Relaxed structures: Sr2Pd5P2

In Sr2Pd5P2, one Sr atom in 8 (16-fold site) was replaced by Ca, Ba or La. All runs used one cell of 36 atoms, in which the atoms and the lattice relaxed.

Sr2Pd5P2 (P4/mmm), relaxed in HSE06:
{"group": "P4/mmm", "cell": {"a": 4.28, "c": 8.807}, "sites": [["P", "2h", 0.5, 0.5, 0.3722], ["Pd", "1c", 0.5, 0.5, 0], ["Pd", "4i", 0, 0.5, 0.2421], ["Sr", "1a", 0, 0, 0], ["Sr", "1b", 0, 0, 0.5]]}

Ca substituting for Sr (16-fold site) in Sr2Pd5P2 (P4/mmm), 1 in 8, relaxed in r2SCAN:
{"group": "I4/mmm", "cell": {"a": 8.501, "c": 17.733}, "sites": [["Ca", "2a", 0, 0, 0], ["P", "16m", 0.2491, 0.2491, 0.0635], ["Pd", "8f", 0.25, 0.25, 0.25], ["Pd", "16n", 0, 0.2461, 0.1285], ["Pd", "16n", 0, 0.2507, 0.3707], ["Sr", "2b", 0, 0, 0.5], ["Sr", "4c", 0, 0.5, 0], ["Sr", "4d", 0, 0.5, 0.25], ["Sr", "4e", 0, 0, 0.2507]]}

Ca substituting for Sr (16-fold site) in Sr2Pd5P2 (P4/mmm), 1 in 8, relaxed in PBEsol:
{"group": "I4/mmm", "cell": {"a": 8.412, "c": 17.555}, "sites": [["Ca", "2a", 0, 0, 0], ["P", "16m", 0.2494, 0.2494, 0.0644], ["Pd", "8f", 0.25, 0.25, 0.25], ["Pd", "16n", 0, 0.2465, 0.1292], ["Pd", "16n", 0, 0.2508, 0.37], ["Sr", "2b", 0, 0, 0.5], ["Sr", "4c", 0, 0.5, 0], ["Sr", "4d", 0, 0.5, 0.25], ["Sr", "4e", 0, 0, 0.2506]]}

Ca substituting for Sr (16-fold site) in Sr2Pd5P2 (P4/mmm), 1 in 8, relaxed in HSE06:
{"group": "I4/mmm", "cell": {"a": 8.524, "c": 17.629}, "sites": [["Ca", "2a", 0, 0, 0], ["P", "16m", 0.2493, 0.2493, 0.0632], ["Pd", "8f", 0.25, 0.25, 0.25], ["Pd", "16n", 0, 0.246, 0.1277], ["Pd", "16n", 0, 0.2509, 0.3714], ["Sr", "2b", 0, 0, 0.5], ["Sr", "4c", 0, 0.5, 0], ["Sr", "4d", 0, 0.5, 0.25], ["Sr", "4e", 0, 0, 0.2507]]}

Ba substituting for Sr (16-fold site) in Sr2Pd5P2 (P4/mmm), 1 in 8, relaxed in r2SCAN:
{"group": "I4/mmm", "cell": {"a": 8.633, "c": 17.584}, "sites": [["Ba", "2a", 0, 0, 0], ["P", "16m", 0.2486, 0.2486, 0.4325], ["Pd", "8f", 0.25, 0.25, 0.25], ["Pd", "16n", 0, 0.2482, 0.3694], ["Pd", "16n", 0, 0.2555, 0.1309], ["Sr", "2b", 0, 0, 0.5], ["Sr", "4c", 0, 0.5, 0], ["Sr", "4d", 0, 0.5, 0.25], ["Sr", "4e", 0, 0, 0.2484]]}

Ba substituting for Sr (16-fold site) in Sr2Pd5P2 (P4/mmm), 1 in 8, relaxed in PBEsol:
{"group": "I4/mmm", "cell": {"a": 8.496, "c": 17.516}, "sites": [["Ba", "2a", 0, 0, 0], ["P", "16m", 0.2488, 0.2488, 0.4334], ["Pd", "8f", 0.25, 0.25, 0.25], ["Pd", "16n", 0, 0.2485, 0.3691], ["Pd", "16n", 0, 0.2545, 0.1313], ["Sr", "2b", 0, 0, 0.5], ["Sr", "4c", 0, 0.5, 0], ["Sr", "4d", 0, 0.5, 0.25], ["Sr", "4e", 0, 0, 0.2487]]}

Ba substituting for Sr (16-fold site) in Sr2Pd5P2 (P4/mmm), 1 in 8, relaxed in HSE06:
{"group": "I4/mmm", "cell": {"a": 8.672, "c": 17.406}, "sites": [["Ba", "2a", 0, 0, 0], ["P", "16m", 0.2489, 0.2489, 0.4324], ["Pd", "8f", 0.25, 0.25, 0.25], ["Pd", "16n", 0, 0.2483, 0.3702], ["Pd", "16n", 0, 0.2553, 0.1303], ["Sr", "2b", 0, 0, 0.5], ["Sr", "4c", 0, 0.5, 0], ["Sr", "4d", 0, 0.5, 0.25], ["Sr", "4e", 0, 0, 0.2487]]}

La substituting for Sr (16-fold site) in Sr2Pd5P2 (P4/mmm), 1 in 8, relaxed in r2SCAN:
{"group": "I4/mmm", "cell": {"a": 8.549, "c": 17.696}, "sites": [["La", "2a", 0, 0, 0], ["P", "16m", 0.2493, 0.2493, 0.0647], ["Pd", "8f", 0.25, 0.25, 0.25], ["Pd", "16n", 0, 0.249, 0.37], ["Pd", "16n", 0, 0.2508, 0.1295], ["Sr", "2b", 0, 0, 0.5], ["Sr", "4c", 0, 0.5, 0], ["Sr", "4d", 0, 0.5, 0.25], ["Sr", "4e", 0, 0, 0.2498]]}

La substituting for Sr (16-fold site) in Sr2Pd5P2 (P4/mmm), 1 in 8, relaxed in PBEsol:
{"group": "I4/mmm", "cell": {"a": 8.443, "c": 17.559}, "sites": [["La", "2a", 0, 0, 0], ["P", "16m", 0.2493, 0.2493, 0.0651], ["Pd", "8f", 0.25, 0.25, 0.25], ["Pd", "16n", 0, 0.249, 0.3695], ["Pd", "16n", 0, 0.2507, 0.1301], ["Sr", "2b", 0, 0, 0.5], ["Sr", "4c", 0, 0.5, 0], ["Sr", "4d", 0, 0.5, 0.25], ["Sr", "4e", 0, 0, 0.2498]]}

La substituting for Sr (16-fold site) in Sr2Pd5P2 (P4/mmm), 1 in 8, relaxed in HSE06:
{"group": "I4/mmm", "cell": {"a": 8.568, "c": 17.596}, "sites": [["La", "2a", 0, 0, 0], ["P", "16m", 0.2486, 0.2486, 0.0643], ["Pd", "8f", 0.25, 0.25, 0.25], ["Pd", "16n", 0, 0.2486, 0.3708], ["Pd", "16n", 0, 0.2513, 0.1289], ["Sr", "2b", 0, 0, 0.5], ["Sr", "4c", 0, 0.5, 0], ["Sr", "4d", 0, 0.5, 0.25], ["Sr", "4e", 0, 0, 0.2498]]}
